Relaxed structures from a DFT study of an adlayer of iPr-amd on Ni/Si-terminated NiSi(010) (axes b < a < c)

They can include metastable forms and reference structures, such as a clean host or a free molecule. Learned potentials proposed many of the starting structures, and made any amorphous part.

A slab (C24H51N6Ni60Si60), relaxed in rev-vdW-DF2 with the first 48 atoms held:
201
Lattice="15.2252 0 0 -4.7476 11.3801 0 0 0 25" pbc="T T F"
Ni 6.304 1.151 6
Ni 13.917 1.151 6
Ni 0.941 2.584 6
Ni 8.554 2.584 6
Si 3.21 2.788 6
Si 10.822 2.788 6
Si -1.292 3.429 6
Si 6.32 3.429 6
Ni 2.184 4.944 6
Ni 9.797 4.944 6
Ni 4.434 6.378 6
Ni 12.046 6.378 6
Si -0.91 6.582 6
Si 6.702 6.582 6
Si 2.2 7.222 6
Si 9.813 7.222 6
Ni -1.936 8.738 6
Ni 5.677 8.738 6
Ni 0.314 10.171 6
Ni 7.926 10.171 6
Si 2.582 10.375 6
Si 10.195 10.375 6
Si -1.92 11.015 6
Si 5.693 11.015 6
Si 4.785 0.365 7.682
Si 12.397 0.365 7.682
Si 0.283 1.005 7.682
Si 7.895 1.005 7.682
Ni 2.552 1.209 7.682
Ni 10.164 1.209 7.682
Ni 4.801 2.643 7.682
Ni 12.414 2.643 7.682
Si 0.665 4.158 7.682
Si 8.277 4.158 7.682
Si 3.775 4.798 7.682
Si 11.388 4.798 7.682
Ni -1.569 5.003 7.682
Ni 6.044 5.003 7.682
Ni 0.681 6.436 7.682
Ni 8.294 6.436 7.682
Si 4.157 7.952 7.682
Si 11.77 7.952 7.682
Si -0.345 8.592 7.682
Si 7.268 8.592 7.682
Ni 1.924 8.796 7.682
Ni 9.537 8.796 7.682
Ni -3.439 10.229 7.682
Ni 4.174 10.229 7.682
Ni 9.809 4.905 9.328
Si 6.641 6.596 9.301
Si 9.856 7.202 9.295
Ni 0.336 10.15 9.349
Ni 7.885 10.188 9.348
Si 10.121 10.412 9.266
Si -1.86 11.015 9.316
Ni 6.32 1.133 9.389
Ni 13.87 1.167 9.384
Ni 0.919 2.607 9.391
Ni 8.567 2.559 9.385
Si 10.851 2.727 9.415
Si 3.2 2.783 9.359
Si 6.311 3.404 9.353
Si -1.354 3.452 9.406
Ni 2.167 4.93 9.411
Ni 12.059 6.34 9.361
Ni 4.404 6.365 9.35
Si -0.9 6.545 9.384
Si 2.156 7.196 9.355
Ni -1.919 8.707 9.356
Ni 5.663 8.758 9.374
Si 2.619 10.349 9.386
Si 5.668 11.039 9.393
Ni 8.302 6.445 10.824
Ni -3.433 10.219 10.8
Si 0.331 0.968 10.945
Ni 9.567 8.833 10.95
Si 4.736 0.376 10.986
Si 7.953 0.963 11.043
Si 0.58 4.202 11.05
Si 8.239 4.19 10.975
Si 3.822 4.766 11.024
Ni 6.07 4.967 11.04
Si 4.133 7.971 10.999
Si 11.695 7.957 10.951
Si -0.349 8.557 11.036
Si 7.343 8.634 11.01
Ni 1.91 8.753 11.032
Ni 2.58 1.203 11.053
Ni 4.773 2.653 11.084
Si 11.37 4.801 11.052
Ni 4.2 10.235 11.15
Si 12.434 0.31 11.152
Ni 10.209 1.139 11.203
Ni 12.377 2.657 11.192
Ni -1.591 5 11.173
Ni 0.617 6.463 11.165
Ni 6.261 1.094 12.461
Ni 14.017 1.122 12.511
Ni 0.914 2.551 12.48
Ni 8.395 2.612 12.523
Ni 2.174 4.867 12.49
Ni 9.666 5.006 12.529
Ni 4.497 6.346 12.493
Ni 11.849 6.429 12.539
Si 6.795 6.635 12.529
Ni 5.709 8.605 12.477
Ni -2.05 8.678 12.466
Ni 0.171 10.169 12.516
Si 10.592 2.94 12.607
Si 2.375 7.091 12.596
Si 9.705 7.274 12.636
Si 2.407 10.412 12.575
Si 10.373 10.493 12.611
Si -2.025 10.913 12.603
Si 3.173 2.831 12.723
Si 6.239 3.361 12.738
Si -1.218 3.393 12.8
Si -1.115 6.596 12.802
Ni 8.084 10.031 12.78
Si 5.92 10.818 12.759
H 8.628 0.035 14.222
H 0.163 8.905 14.251
H 1.961 1.368 14.414
H 12.001 2.745 14.406
H 6.86 5.384 14.409
N 3.686 2.464 14.497
N 5.669 3.725 14.482
N -1.594 3.964 14.54
N -0.744 6.187 14.62
N 5.809 10.873 14.596
H 9.708 8.936 14.694
N 7.918 9.908 14.76
H 1.47 7.9 14.939
H -2.289 8.494 15.046
C 4.739 2.989 15.132
C 4.464 11.186 15.137
H 13.749 1.286 15.164
C 2.612 1.727 15.236
C 6.444 4.759 15.231
C -1.09 5.024 15.207
C 0.49 8.354 15.151
H 3.897 9.083 15.225
C 12.619 3.12 15.253
H 8.33 3.723 15.27
H 4.739 6.087 15.314
C 6.813 10.31 15.348
H 9.57 1.917 15.351
H 1.366 3.48 15.387
C 9.034 9.261 15.503
H -0.867 11.347 15.457
H 11.317 4.83 15.571
C -0.531 7.324 15.585
H 8.02 7.361 15.553
H 10.291 11.012 15.715
C 3.729 10.013 15.793
H 2.65 10.228 15.768
C 9.128 1.1 15.938
C 13.161 1.856 15.902
C -1.878 7.973 15.928
C 3.048 0.46 15.982
C 1.723 2.672 16.044
C 7.695 4.284 15.97
C 5.52 5.709 15.996
H 0.613 9.088 15.962
H -2.543 11.134 15.983
H 8.066 1.346 16.098
C 11.64 3.925 16.111
H 12.314 1.229 16.213
H -2.62 7.224 16.248
C 8.661 7.959 16.216
H 10.745 3.313 16.286
H 8.266 5.166 16.298
C 9.893 10.207 16.349
H 0.847 2.111 16.405
H 6.101 6.572 16.355
H 9.583 7.381 16.395
H -0.116 6.893 16.5
H 5.424 1.654 16.623
C 4.968 2.658 16.585
C -0.849 4.86 16.696
H -1.743 8.709 16.736
H 10.748 9.637 16.747
H 13.789 2.033 16.789
H 4.011 9.849 16.841
C 6.589 10.137 16.832
H 9.616 1.061 16.924
H 2.222 3.121 16.917
H 7.506 3.659 16.854
H 0.215 5.058 16.9
H 5.028 5.253 16.867
H 3.334 0.641 17.028
H -1.047 3.836 17.006
H 6.117 9.162 17.03
H 5.662 3.348 17.056
H 12.031 4.209 17.096
H 4.049 2.632 17.173
H 8.157 8.094 17.183
H 9.37 10.664 17.202
H 5.936 10.912 17.241
H -1.445 5.539 17.32
H 7.534 10.166 17.377

A slab (C24H51N6Ni60Si60), relaxed in rev-vdW-DF2 with the first 48 atoms held:
201
Lattice="15.2252 0 0 -4.7476 11.3801 0 0 0 25" pbc="T T F"
Ni 6.304 1.151 6
Ni 13.917 1.151 6
Ni 0.941 2.584 6
Ni 8.554 2.584 6
Si 3.21 2.788 6
Si 10.822 2.788 6
Si -1.292 3.429 6
Si 6.32 3.429 6
Ni 2.184 4.944 6
Ni 9.797 4.944 6
Ni 4.434 6.378 6
Ni 12.046 6.378 6
Si -0.91 6.582 6
Si 6.702 6.582 6
Si 2.2 7.222 6
Si 9.813 7.222 6
Ni -1.936 8.738 6
Ni 5.677 8.738 6
Ni 0.314 10.171 6
Ni 7.926 10.171 6
Si 2.582 10.375 6
Si 10.195 10.375 6
Si -1.92 11.015 6
Si 5.693 11.015 6
Si 4.785 0.365 7.682
Si 12.397 0.365 7.682
Si 0.283 1.005 7.682
Si 7.895 1.005 7.682
Ni 2.552 1.209 7.682
Ni 10.164 1.209 7.682
Ni 4.801 2.643 7.682
Ni 12.414 2.643 7.682
Si 0.665 4.158 7.682
Si 8.277 4.158 7.682
Si 3.775 4.798 7.682
Si 11.388 4.798 7.682
Ni -1.569 5.003 7.682
Ni 6.044 5.003 7.682
Ni 0.681 6.436 7.682
Ni 8.294 6.436 7.682
Si 4.157 7.952 7.682
Si 11.77 7.952 7.682
Si -0.345 8.592 7.682
Si 7.268 8.592 7.682
Ni 1.924 8.796 7.682
Ni 9.537 8.796 7.682
Ni -3.439 10.229 7.682
Ni 4.174 10.229 7.682
Ni 9.809 4.912 9.336
Si 6.656 6.593 9.314
Si 2.164 7.185 9.341
Si 9.851 7.209 9.308
Ni -1.926 8.71 9.349
Ni 0.328 10.155 9.342
Ni 7.89 10.187 9.349
Si 10.128 10.4 9.278
Si -1.869 11.017 9.321
Ni 6.312 1.138 9.386
Ni 13.874 1.162 9.385
Ni 0.918 2.6 9.391
Ni 8.564 2.565 9.391
Si 10.848 2.736 9.412
Si 3.2 2.771 9.361
Si -1.353 3.449 9.405
Si 6.309 3.408 9.355
Ni 2.169 4.923 9.405
Ni 12.057 6.343 9.361
Ni 4.414 6.363 9.351
Si -0.906 6.549 9.377
Ni 5.673 8.759 9.374
Si 2.613 10.369 9.372
Si 5.671 11.04 9.389
Ni -3.431 10.21 10.823
Ni 8.307 6.454 10.861
Si 4.739 0.368 10.994
Si 0.331 0.966 10.954
Si 7.937 0.968 11.044
Si 0.579 4.204 11.036
Si 8.238 4.195 10.986
Si 3.822 4.755 11.017
Ni 6.066 4.963 11.048
Si 11.714 7.947 10.973
Si 4.128 7.987 10.975
Si -0.356 8.556 11.024
Si 7.348 8.647 11.024
Ni 1.903 8.768 10.978
Ni 9.575 8.827 10.981
Si 12.423 0.318 11.144
Ni 2.579 1.193 11.07
Ni 4.769 2.643 11.089
Si 11.38 4.813 11.056
Ni 0.618 6.464 11.139
Ni 4.193 10.246 11.136
Ni 10.196 1.146 11.192
Ni 12.377 2.66 11.185
Ni -1.581 5.003 11.17
Ni 6.26 1.081 12.48
Ni 14.006 1.129 12.511
Ni 0.902 2.565 12.476
Ni 8.384 2.61 12.532
Ni 2.17 4.884 12.469
Ni 9.68 5.002 12.534
Ni 4.471 6.359 12.466
Si 6.754 6.648 12.515
Si 2.357 7.128 12.545
Ni -2.018 8.644 12.502
Ni 5.689 8.622 12.467
Ni 0.187 10.152 12.512
Si 10.582 2.938 12.582
Ni 11.911 6.413 12.562
Si 9.777 7.256 12.649
Si 2.416 10.39 12.576
Si 10.347 10.495 12.614
Si -2.011 10.883 12.607
Si 3.157 2.839 12.72
Si 6.223 3.349 12.75
Si -1.227 3.398 12.802
Si -1.042 6.565 12.839
Ni 8.048 10.071 12.779
Si 5.89 10.837 12.761
H 8.581 0.033 14.23
H 0.533 8.775 14.321
H 1.995 1.284 14.39
H 11.894 2.859 14.354
H 6.862 5.374 14.386
N 3.652 2.478 14.501
N 5.628 3.747 14.485
N -1.635 3.977 14.541
N -0.552 6.081 14.64
N 5.763 10.876 14.598
H 9.684 8.979 14.686
N 7.88 9.925 14.756
H 13.496 1.27 15.095
C 4.688 3.03 15.142
H 2.229 7.085 15.09
H -1.095 8.788 15.059
C 4.418 11.18 15.143
C 2.602 1.69 15.222
C 12.516 3.19 15.218
C 6.406 4.79 15.216
C -1.046 4.975 15.229
H 4.75 6.178 15.184
C -0.045 8.509 15.223
H 3.879 9.07 15.221
H 1.226 3.348 15.321
H 8.26 3.712 15.337
C 6.772 10.316 15.347
H 9.525 1.909 15.374
H 3.979 0.025 15.495
C 9.008 9.299 15.497
H 11.368 5.001 15.583
C 0.103 7.045 15.597
H 8.041 7.375 15.557
H 10.216 11.086 15.689
C 3.69 9.995 15.79
H 2.607 10.19 15.754
C 12.98 1.886 15.851
H 1.751 5.617 15.945
C 5.483 5.791 15.915
C 1.571 6.7 15.884
C 3.099 0.46 15.991
C 9.076 1.09 15.953
C 1.632 2.581 16
C 7.622 4.308 16.005
H -2.441 11.077 15.971
H 8.014 1.336 16.105
H 10.595 3.505 16.125
C 11.558 4.029 16.067
H 0.354 9.113 16.055
H 12.099 1.328 16.197
C 8.664 7.994 16.219
H 8.207 5.184 16.323
H 6.076 6.644 16.278
C 9.852 10.269 16.329
H 0.792 1.965 16.355
H 9.598 7.439 16.405
H -0.454 6.954 16.536
C 4.877 2.761 16.613
H 5.388 1.789 16.712
H 13.657 2.015 16.709
C -0.92 4.814 16.732
H 10.731 9.726 16.714
H 4.929 5.378 16.77
H 1.879 7.166 16.835
H 3.966 9.831 16.84
C 6.552 10.137 16.831
H 9.556 1.046 16.942
H 2.082 3.079 16.873
H 7.394 3.711 16.899
H 3.34 0.665 17.044
H -1.188 3.803 17.033
H 6.093 9.156 17.028
H 5.507 3.508 17.089
H 11.898 4.195 17.097
H 0.115 4.986 17.05
H 3.934 2.704 17.161
H 8.151 8.123 17.182
H 9.328 10.71 17.19
H 5.888 10.902 17.241
H -1.559 5.521 17.283
H 7.497 10.181 17.375

A slab (C32H68N8Ni60Si60), relaxed in rev-vdW-DF2 with the first 48 atoms held:
228
Lattice="15.2252 0 0 -4.7476 11.3801 0 0 0 25" pbc="T T F"
Ni 6.304 1.151 6
Ni 13.917 1.151 6
Ni 0.941 2.584 6
Ni 8.554 2.584 6
Si 3.21 2.788 6
Si 10.822 2.788 6
Si -1.292 3.429 6
Si 6.32 3.429 6
Ni 2.184 4.944 6
Ni 9.797 4.944 6
Ni 4.434 6.378 6
Ni 12.046 6.378 6
Si -0.91 6.582 6
Si 6.702 6.582 6
Si 2.2 7.222 6
Si 9.813 7.222 6
Ni -1.936 8.738 6
Ni 5.677 8.738 6
Ni 0.314 10.171 6
Ni 7.926 10.171 6
Si 2.582 10.375 6
Si 10.195 10.375 6
Si -1.92 11.015 6
Si 5.693 11.015 6
Si 4.785 0.365 7.682
Si 12.397 0.365 7.682
Si 0.283 1.005 7.682
Si 7.895 1.005 7.682
Ni 2.552 1.209 7.682
Ni 10.164 1.209 7.682
Ni 4.801 2.643 7.682
Ni 12.414 2.643 7.682
Si 0.665 4.158 7.682
Si 8.277 4.158 7.682
Si 3.775 4.798 7.682
Si 11.388 4.798 7.682
Ni -1.569 5.003 7.682
Ni 6.044 5.003 7.682
Ni 0.681 6.436 7.682
Ni 8.294 6.436 7.682
Si 4.157 7.952 7.682
Si 11.77 7.952 7.682
Si -0.345 8.592 7.682
Si 7.268 8.592 7.682
Ni 1.924 8.796 7.682
Ni 9.537 8.796 7.682
Ni -3.439 10.229 7.682
Ni 4.174 10.229 7.682
Si 10.807 2.803 9.335
Si -1.309 3.382 9.323
Si 6.303 3.379 9.326
Ni 2.174 4.95 9.321
Ni 9.783 4.959 9.326
Si -0.949 6.627 9.313
Si 6.679 6.614 9.323
Si 2.217 7.242 9.35
Ni -1.952 8.748 9.342
Ni 5.672 8.74 9.329
Ni 6.293 1.12 9.386
Ni 13.92 1.121 9.379
Ni 0.941 2.573 9.382
Ni 8.551 2.578 9.388
Si 3.2 2.781 9.352
Ni 4.408 6.375 9.376
Ni 12.009 6.39 9.379
Si 9.825 7.255 9.365
Ni 0.3 10.153 9.388
Ni 7.93 10.155 9.403
Si 2.576 10.341 9.354
Si 10.213 10.329 9.387
Si -1.948 11.018 9.375
Si 5.697 11.014 9.352
Ni -1.635 5.002 10.886
Ni 5.994 4.987 10.902
Si 4.768 0.374 11.013
Si 12.395 0.408 11.004
Si 0.349 0.926 11.002
Si 7.964 0.918 10.985
Si 0.666 4.239 10.976
Si 8.31 4.24 11.005
Ni 0.663 6.473 10.956
Ni 8.293 6.463 10.974
Ni 4.193 10.22 11.045
Ni 2.594 1.195 11.113
Ni 10.207 1.215 11.068
Ni 4.726 2.655 11.091
Ni 12.342 2.683 11.063
Si 3.68 4.773 11.083
Si 11.265 4.804 11.097
Si 4.251 7.987 11.053
Si 11.854 7.997 11.084
Si -0.404 8.6 11.115
Si 7.229 8.57 11.104
Ni 1.962 8.783 11.085
Ni 9.585 8.782 11.13
Ni -3.426 10.235 11.139
Ni 8.505 2.547 12.431
Ni 0.888 2.575 12.426
Si 6.428 3.361 12.439
Ni 6.342 1.083 12.453
Ni 13.954 1.101 12.467
Si -1.196 3.405 12.462
Ni 4.443 6.323 12.506
Ni 12.03 6.323 12.526
Si 2.324 7.117 12.514
Ni 0.392 10.163 12.528
Ni 7.971 10.174 12.499
Si -0.946 6.54 12.556
Si 6.693 6.511 12.595
Si 9.9 7.127 12.601
Si 5.848 10.91 12.555
Si 3.119 2.89 12.746
Si 10.721 2.913 12.688
Ni 2.016 4.912 12.75
Si -1.725 10.921 12.66
Ni -1.967 8.667 12.844
Ni 5.651 8.67 12.788
Si 2.681 10.386 12.789
Ni 9.587 4.918 12.867
Si 10.223 10.388 12.884
H 12.618 1.56 14.014
H 4.95 1.589 14.355
N 11.194 2.944 14.448
N 3.516 3.03 14.539
H 6.63 0.435 14.632
N 3.253 10.299 14.565
H 1.509 1.165 14.726
N 1.869 4.638 14.713
N -2.669 8.722 14.747
N 5.062 8.792 14.698
N 10.683 10.19 14.68
H 14.342 0.529 14.828
H 0.121 5.646 14.808
H 6.692 7.57 14.818
C 12.213 2.014 14.947
N 9.535 4.498 14.853
H -0.95 7.664 14.944
H -0.88 2.476 15.149
H 6.726 2.785 15.134
H 7.718 5.38 15.131
H 11.772 6.374 15.144
H 1.127 7.669 15.103
C 4.606 2.263 15.163
H 5.656 4.181 15.154
H 10.619 0.604 15.27
C 10.46 3.691 15.323
C 2.81 3.928 15.291
H -1.866 5.644 15.263
H 9.379 7.201 15.261
C -3.701 9.291 15.311
C 4.097 9.469 15.272
H 13.282 3.835 15.424
H 4.742 6.255 15.444
H 2.675 6.885 15.397
H 0.391 10.371 15.436
C 2.393 11.185 15.389
C 15.049 0.012 15.498
H 8.402 1.549 15.51
C 0.98 5.513 15.492
C 5.989 8.004 15.547
H 7.477 11.326 15.537
C 13.391 2.761 15.603
C 5.786 3.165 15.55
C -1.84 7.796 15.575
C 11.606 0.833 15.7
C 1.06 0.873 15.689
C -2.508 6.413 15.706
C 1.621 6.894 15.706
C 8.612 5.217 15.759
H 3.767 0.412 15.933
H 7.816 9.086 15.947
C 9.184 6.568 16.144
C 1.287 10.37 16.077
C 7.967 0.81 16.205
C 5.347 6.783 16.2
H 1.572 9.327 16.192
H 1.8 0.294 16.257
C 4.135 1.368 16.317
H 0.838 1.785 16.265
H 6.139 6.099 16.52
C 6.863 8.891 16.457
H 5.907 3.225 16.639
H 13.471 2.61 16.689
H 0.235 3.856 16.72
H 10.126 6.428 16.685
C 11.157 8.931 16.739
H 6.411 9.864 16.664
H 8.799 0.373 16.769
H 11.497 0.998 16.783
C 10.762 3.569 16.802
C 3.152 4.156 16.751
C 0.395 4.939 16.798
H 12.52 6.132 16.755
H 8.496 7.094 16.813
H 1.568 7.194 16.764
C 3.862 9.297 16.776
H -1.198 9.459 16.848
H 7.321 1.343 16.918
H 3.334 1.818 16.906
H 8.075 3.421 16.93
C -1.301 8.367 16.904
H 3.294 8.374 16.935
H 10.078 8.97 16.872
H 8.837 10.491 16.923
C 9.618 11.253 16.874
H 4.969 1.171 17.001
H 11.785 3.249 16.978
H 4.183 3.895 16.98
C 8.141 4.505 17.048
H 3.019 5.216 16.989
H -0.579 5.404 16.99
H 11.475 7.915 16.963
H 13.892 0.834 17.096
H 4.725 6.992 17.077
H -0.303 7.955 17.091
H 1.017 10.749 17.072
H 3.295 10.094 17.245
H 10.102 2.84 17.29
H 10.637 4.534 17.299
H 7.141 4.869 17.312
H 4.797 9.195 17.326
H 2.504 3.577 17.421
H 7.077 8.407 17.423
H -3.595 9.594 17.474
H 1.017 5.139 17.679
H 10.339 11.075 17.68
H -1.917 8.121 17.779
H 8.78 4.727 17.911

A slab (C32H68N8Ni60Si60), relaxed in rev-vdW-DF2 with the first 48 atoms held:
228
Lattice="15.2252 0 0 -4.7476 11.3801 0 0 0 25" pbc="T T F"
Ni 6.304 1.151 6
Ni 13.917 1.151 6
Ni 0.941 2.584 6
Ni 8.554 2.584 6
Si 3.21 2.788 6
Si 10.822 2.788 6
Si -1.292 3.429 6
Si 6.32 3.429 6
Ni 2.184 4.944 6
Ni 9.797 4.944 6
Ni 4.434 6.378 6
Ni 12.046 6.378 6
Si -0.91 6.582 6
Si 6.702 6.582 6
Si 2.2 7.222 6
Si 9.813 7.222 6
Ni -1.936 8.738 6
Ni 5.677 8.738 6
Ni 0.314 10.171 6
Ni 7.926 10.171 6
Si 2.582 10.375 6
Si 10.195 10.375 6
Si -1.92 11.015 6
Si 5.693 11.015 6
Si 4.785 0.365 7.682
Si 12.397 0.365 7.682
Si 0.283 1.005 7.682
Si 7.895 1.005 7.682
Ni 2.552 1.209 7.682
Ni 10.164 1.209 7.682
Ni 4.801 2.643 7.682
Ni 12.414 2.643 7.682
Si 0.665 4.158 7.682
Si 8.277 4.158 7.682
Si 3.775 4.798 7.682
Si 11.388 4.798 7.682
Ni -1.569 5.003 7.682
Ni 6.044 5.003 7.682
Ni 0.681 6.436 7.682
Ni 8.294 6.436 7.682
Si 4.157 7.952 7.682
Si 11.77 7.952 7.682
Si -0.345 8.592 7.682
Si 7.268 8.592 7.682
Ni 1.924 8.796 7.682
Ni 9.537 8.796 7.682
Ni -3.439 10.229 7.682
Ni 4.174 10.229 7.682
Ni 8.565 2.552 9.34
Si 3.181 2.776 9.336
Si 6.337 3.365 9.289
Ni 9.793 4.941 9.337
Ni 4.431 6.384 9.322
Si 6.72 6.615 9.329
Ni 6.308 1.112 9.38
Ni 13.901 1.151 9.379
Ni 0.924 2.587 9.379
Si 10.831 2.761 9.368
Si -1.325 3.437 9.369
Ni 2.166 4.949 9.375
Ni 12.037 6.375 9.395
Si -0.925 6.565 9.357
Si 2.188 7.237 9.366
Si 9.801 7.218 9.358
Ni -1.931 8.731 9.404
Ni 5.665 8.744 9.364
Ni 0.319 10.16 9.403
Ni 7.908 10.171 9.385
Si 2.603 10.341 9.381
Si 10.185 10.345 9.374
Si -1.927 11.014 9.362
Si 5.662 11.011 9.369
Ni 6.056 4.994 10.847
Si 8.248 4.195 10.937
Si 4.721 0.409 10.998
Si 12.337 0.402 11.021
Si 0.326 0.991 10.975
Si 7.936 0.962 11.029
Ni 4.773 2.67 10.997
Si 0.581 4.208 11
Si 3.82 4.758 10.957
Si 11.384 4.76 10.999
Si 4.166 7.962 11.002
Si 11.717 8.003 11.019
Si -0.294 8.545 11.046
Si 7.278 8.527 11.01
Ni 2.567 1.187 11.107
Ni 10.176 1.172 11.089
Ni 12.391 2.678 11.084
Ni -1.585 4.976 11.121
Ni 0.664 6.457 11.052
Ni 8.305 6.457 11.075
Ni 9.534 8.744 11.1
Ni 1.972 8.793 11.12
Ni -3.422 10.265 11.077
Ni 4.161 10.235 11.151
Ni 6.251 1.182 12.428
Ni 13.9 1.199 12.441
Ni 2.18 4.861 12.426
Ni 0.86 2.59 12.458
Ni 8.512 2.608 12.459
Si 6.41 3.443 12.528
Ni 9.753 4.887 12.481
Ni 4.455 6.29 12.483
Ni 11.914 6.378 12.474
Ni 5.685 8.561 12.536
Ni -1.954 8.722 12.499
Ni 7.858 10.129 12.461
Ni 0.263 10.185 12.484
Si 10.063 10.505 12.478
Si 3.126 2.791 12.634
Si 6.666 6.485 12.64
Si 2.362 7.083 12.566
Si 10.737 2.848 12.655
Si -1.057 6.571 12.653
Si 2.505 10.497 12.723
Si 5.722 10.821 12.742
Si -1.224 3.453 12.825
Si -1.84 11.027 12.823
Si 9.783 7.135 12.859
H 0.533 7.914 14.079
H 4.762 4.078 14.261
N 3.559 2.436 14.414
N -0.462 6.159 14.378
H 8.092 10.859 14.4
N 3.016 10.661 14.502
N 5.307 11.228 14.495
N 2.561 0.318 14.606
N -1.397 4.025 14.637
H 9.111 4.777 14.601
N 9.351 7.387 14.587
H 5.613 0.846 14.754
H 7.864 1.906 14.76
H 13.03 2.167 14.825
H -2.921 9.831 14.831
C 8.785 0.072 14.894
H 0.084 0.685 14.921
H 2.229 4.548 15.024
H 11.771 6.192 15.015
C 0.161 7.373 14.971
H 1.372 9.619 15.031
C 2.913 1.501 15.131
C 4.186 3.61 15.085
H 7.421 4.668 15.144
H -1.83 8.188 15.053
H 10.985 8.553 15.066
H 10.125 10.37 15.078
H 11.41 1.268 15.241
C -0.887 5.157 15.157
C 8.259 6.688 15.185
H 11.156 3.71 15.269
C 8.376 5.183 15.318
H 3.575 5.665 15.259
C 7.549 10.694 15.35
H 2.285 7.525 15.417
H 4.777 8.041 15.398
H 7.263 9.632 15.419
C -2.987 10.751 15.435
C 11.106 0.242 15.482
C 8.477 1.39 15.543
C 13.202 3.004 15.529
C 3.193 4.675 15.542
H -0.551 9.322 15.491
C 1.916 10.461 15.486
C -4.463 11.154 15.502
C 10.388 7.782 15.575
C -0.878 8.283 15.594
C 5.678 0.224 15.661
H 9.371 2.002 15.687
H 6.115 2.842 15.723
N 7.328 7.399 15.71
H 5.917 5.855 15.83
H -0.069 11.199 15.838
C 11.311 6.62 15.924
C 1.368 7.144 15.887
C 11.848 3.445 16.081
H 1.529 6.09 16.094
C 5.217 3.286 16.165
H 8.253 10.922 16.16
H 8.723 4.925 16.336
H -0.098 2.419 16.372
H 10.729 5.837 16.424
C 6.221 6.755 16.396
C 5.044 7.717 16.419
H 5.943 0.846 16.523
H 7.886 1.365 16.466
H 10.439 11.3 16.542
C 2.549 1.804 16.564
H 3.035 4.679 16.635
H 12.106 6.942 16.615
C 14.071 2.438 16.658
H 11.412 2.632 16.678
H 2.545 2.876 16.747
H 5.51 4.222 16.653
C -0.744 5.285 16.657
H -1.039 8.08 16.662
H 9.032 9.083 16.719
H 1.55 1.423 16.785
H 11.941 4.303 16.754
H 3.123 9.186 16.795
H 13.749 1.407 16.852
H 4.167 7.245 16.887
H 1.235 7.652 16.853
C 9.809 8.333 16.884
C 2.438 10.034 16.858
C -2.482 10.389 16.854
C 10.665 0.138 16.956
H 4.84 2.625 16.952
H 0.108 4.689 17.014
H -0.583 6.314 16.965
H 5.313 8.606 17.006
H -2.726 9.338 17.043
H -1.402 10.497 16.99
H 5.494 10.524 17.148
H -1.637 4.928 17.17
H 9.944 0.889 17.295
H 3.244 1.337 17.276
H 2.951 10.861 17.368
H 9.363 7.521 17.477
H 10.615 8.77 17.49
H 1.582 9.75 17.491
H 11.559 0.241 17.587
H 13.968 2.986 17.602
H -2.984 10.974 17.634
C 6.595 6.365 17.833
H 7.403 5.621 17.873
H 5.721 5.949 18.358
H 6.925 7.26 18.383
